Relaxed surfaces of Ho2IrGe (Amm2)

Miller indices refer to the conventional cell with roughly a = 4.1 Å, b = 4.0 Å, c = 10.7 Å. A slab's termination, or an adsorbate's site, needn't be the most stable one. Unless it was free, the lattice is the bulk crystal's, which may come from another functional.

A (001) slab (2 Ge, 4 Ho and 2 Ir atoms), relaxed in RPBE with the first 4 atoms held:
8
Lattice="4.1134 0 0 0 4.1095 0 0 0 23.6895" pbc="T T F"
Ho 0 0 6.633
Ge 2.057 2.055 7.056
Ir 2.057 0 8.801
Ho 0 2.055 9.425
Ho 2.057 0 11.807
Ge 0 2.055 12.524
Ir 0 0 14.072
Ho 2.057 2.055 14.772

A (001) slab with OH added as an adsorbate (8 Ge, 1 H, 16 Ho, 8 Ir and 1 O atoms), relaxed in RPBE with the first 16 atoms held:
34
Lattice="-8.2267 0 0 -4.1134 -8.219 0 0 0 23.6895" pbc="T T F"
Ho -10.283 -6.164 6.444
Ho -6.17 -6.164 6.444
Ho -6.17 -2.055 6.444
Ho -2.057 -2.055 6.444
Ir -8.227 -4.109 7.144
Ir -4.113 -4.109 7.144
Ir -4.113 0 7.144
Ir 0 0 7.144
Ge -8.227 -6.164 8.688
Ge -4.113 -6.164 8.688
Ge -8.227 -2.055 8.688
Ge -4.113 -2.055 8.688
Ho -6.17 -4.109 9.425
Ho -2.057 -4.109 9.425
Ho -6.17 0 9.425
Ho -2.057 0 9.425
Ho -8.227 -6.092 11.783
Ho -4.114 -6.092 11.783
Ho -8.212 -2.122 11.782
Ho -4.129 -2.122 11.782
Ir -6.17 -8.098 12.438
Ir -6.171 -4.108 12.41
Ir -2.057 -4.101 12.434
Ir -6.17 -0.11 12.454
Ge -10.283 -6.242 13.992
Ge -2.057 -1.957 13.979
Ge -6.17 -6.046 14.195
Ge -6.17 -2.193 14.231
Ho -12.336 -8.217 14.537
Ho -8.231 -8.217 14.537
Ho -8.468 -4.114 14.866
Ho -3.873 -4.115 14.865
O -2.057 -4.014 16.332
H -2.057 -3.151 16.782

A (001) slab with OH added as an adsorbate (8 Ge, 1 H, 16 Ho, 8 Ir and 1 O atoms), relaxed in RPBE with the first 16 atoms held:
34
Lattice="-8.2267 0 0 -4.1134 -8.219 0 0 0 23.6895" pbc="T T F"
Ho -10.283 -6.164 6.444
Ho -6.17 -6.164 6.444
Ho -6.17 -2.055 6.444
Ho -2.057 -2.055 6.444
Ir -8.227 -4.109 7.144
Ir -4.113 -4.109 7.144
Ir -4.113 0 7.144
Ir 0 0 7.144
Ge -8.227 -6.164 8.688
Ge -4.113 -6.164 8.688
Ge -8.227 -2.055 8.688
Ge -4.113 -2.055 8.688
Ho -6.17 -4.109 9.425
Ho -2.057 -4.109 9.425
Ho -6.17 0 9.425
Ho -2.057 0 9.425
Ho -8.227 -6.177 11.758
Ho -4.113 -6.222 11.803
Ho -8.226 -1.997 11.804
Ho -4.114 -2.042 11.759
Ir -6.17 -4.109 12.447
Ir -2.056 -4.108 12.448
Ir -6.13 -0.001 12.425
Ir -2.096 -0.001 12.425
Ge -10.296 -6.181 14.114
Ge -6.159 -6.182 14.114
Ge -6.183 -2.038 14.118
Ge -2.046 -2.037 14.117
Ho -8.228 -4.109 14.554
Ho -4.114 -4.11 14.555
Ho -4.115 0 14.587
Ho -4.117 -8.217 15
O -4.11 -8.204 17.037
H -4.113 -8.208 17.998

A (001) slab with OH added as an adsorbate (8 Ge, 1 H, 16 Ho, 8 Ir and 1 O atoms), relaxed in RPBE with the first 16 atoms held:
34
Lattice="-8.2267 0 0 -4.1134 -8.219 0 0 0 23.6895" pbc="T T F"
Ho -8.227 -4.109 6.633
Ho -4.113 -4.109 6.633
Ho -4.113 0 6.633
Ho 0 0 6.633
Ge -10.283 -6.164 7.056
Ge -6.17 -6.164 7.056
Ge -6.17 -2.055 7.056
Ge -2.057 -2.055 7.056
Ir -6.17 -4.109 8.801
Ir -2.057 -4.109 8.801
Ir -6.17 0 8.801
Ir -2.057 0 8.801
Ho -8.227 -6.164 9.425
Ho -4.113 -6.164 9.425
Ho -8.227 -2.055 9.425
Ho -4.113 -2.055 9.425
Ho -6.175 -4.135 11.818
Ho -2.062 -4.084 11.818
Ho -6.165 0 11.79
Ho -2.07 0 11.775
Ge -8.205 -6.112 12.55
Ge -4.092 -2.107 12.55
Ge -4.154 -6.139 12.553
Ge -8.267 -2.08 12.553
Ir -8.013 0 13.937
Ir -4.248 0 13.932
Ir -8.234 -4.087 14.126
Ir -4.12 -4.132 14.126
Ho -10.257 -6.048 14.779
Ho -6.144 -2.171 14.779
Ho -6.184 -6.402 14.9
Ho -2.07 -1.817 14.9
O -1.897 0 16.332
H -1.072 0 16.852

A (001) slab (8 Ge, 16 Ho and 8 Ir atoms), relaxed in RPBE with the first 16 atoms held:
32
Lattice="-8.2267 0 0 -4.1134 -8.219 0 0 0 23.6895" pbc="T T F"
Ho -10.283 -6.164 6.444
Ho -6.17 -6.164 6.444
Ho -6.17 -2.055 6.444
Ho -2.057 -2.055 6.444
Ir -8.227 -4.109 7.144
Ir -4.113 -4.109 7.144
Ir -4.113 0 7.144
Ir 0 0 7.144
Ge -8.227 -6.164 8.688
Ge -4.113 -6.164 8.688
Ge -8.227 -2.055 8.688
Ge -4.113 -2.055 8.688
Ho -6.17 -4.109 9.425
Ho -2.057 -4.109 9.425
Ho -6.17 0 9.425
Ho -2.057 0 9.425
Ho -8.226 -6.164 11.783
Ho -4.114 -6.164 11.783
Ho -8.226 -2.055 11.783
Ho -4.114 -2.055 11.783
Ir -6.17 -4.11 12.442
Ir -2.057 -4.109 12.443
Ir -6.17 0 12.445
Ir -2.057 0 12.445
Ge -10.284 -6.164 14.165
Ge -6.17 -6.164 14.166
Ge -6.17 -2.055 14.167
Ge -2.057 -2.055 14.165
Ho -8.227 -4.11 14.589
Ho -4.113 -4.11 14.589
Ho -4.114 0 14.588
Ho 0 0 14.588

A (001) slab with O2H added as an adsorbate (8 Ge, 1 H, 16 Ho, 8 Ir and 2 O atoms), relaxed in RPBE with the first 16 atoms held:
35
Lattice="-8.2267 0 0 -4.1134 -8.219 0 0 0 23.6895" pbc="T T F"
Ho -10.283 -6.164 6.444
Ho -6.17 -6.164 6.444
Ho -6.17 -2.055 6.444
Ho -2.057 -2.055 6.444
Ir -8.227 -4.109 7.144
Ir -4.113 -4.109 7.144
Ir -4.113 0 7.144
Ir 0 0 7.144
Ge -8.227 -6.164 8.688
Ge -4.113 -6.164 8.688
Ge -8.227 -2.055 8.688
Ge -4.113 -2.055 8.688
Ho -6.17 -4.109 9.425
Ho -2.057 -4.109 9.425
Ho -6.17 0 9.425
Ho -2.057 0 9.425
Ho -8.232 -6.287 11.77
Ho -4.102 -6.286 11.772
Ho -8.215 -1.937 11.773
Ho -4.118 -1.936 11.771
Ir -6.168 -4.133 12.43
Ir -2.055 -4.092 12.427
Ir -6.167 -0.002 12.38
Ir -2.054 -0.004 12.414
Ge -10.276 -6.178 14.004
Ge -6.165 -6.223 14.017
Ge -6.162 -2.043 14.004
Ge -2.051 -2 14.022
Ho -8.222 -4.111 14.482
Ho -4.106 -4.112 14.483
Ho -12.161 -8.217 15.303
Ho -8.378 -8.218 15.298
O -6.153 -0.01 16.256
O -2.019 -0.015 16.421
H -2.018 -0.191 17.376

A (001) slab with O2H added as an adsorbate (8 Ge, 1 H, 16 Ho, 8 Ir and 2 O atoms), relaxed in RPBE with the first 16 atoms held:
35
Lattice="-8.2267 0 0 -4.1134 -8.219 0 0 0 23.6895" pbc="T T F"
Ho -10.283 -6.164 6.444
Ho -6.17 -6.164 6.444
Ho -6.17 -2.055 6.444
Ho -2.057 -2.055 6.444
Ir -8.227 -4.109 7.144
Ir -4.113 -4.109 7.144
Ir -4.113 0 7.144
Ir 0 0 7.144
Ge -8.227 -6.164 8.688
Ge -4.113 -6.164 8.688
Ge -8.227 -2.055 8.688
Ge -4.113 -2.055 8.688
Ho -6.17 -4.109 9.425
Ho -2.057 -4.109 9.425
Ho -6.17 0 9.425
Ho -2.057 0 9.425
Ho -8.215 -6.216 11.777
Ho -4.128 -6.223 11.793
Ho -8.251 -1.996 11.787
Ho -4.093 -2.003 11.774
Ir -6.181 -8.214 12.403
Ir -6.167 -4.189 12.445
Ir -2.055 -4.047 12.435
Ir -10.279 -8.218 12.463
Ge -10.286 -6.117 14.026
Ge -6.173 -2.105 13.999
Ge -6.185 -6.243 14.202
Ge -2.07 -1.984 14.181
Ho -8.237 -4.107 14.539
Ho -4.122 -4.116 14.543
Ho -4.228 -0.006 14.766
Ho -8.106 -0.007 14.872
O -6.918 -0.008 16.693
O -5.433 -0.041 16.897
H -9.454 -7.596 17.604
